Relaxed crystal structures

FeCo4Ga5 (R-3m), relaxed in r2SCAN:
{"group": "R-3m", "cell": {"a": 4.058, "c": 24.87}, "sites": [["Fe", "3a", 0, 0, 0], ["Co", "6c", 0, 0, 0.1994], ["Co", "6c", 0, 0, 0.4014], ["Ga", "6c", 0, 0, 0.1001], ["Ga", "6c", 0, 0, 0.2999], ["Ga", "3b", 0, 0, 0.5]]}
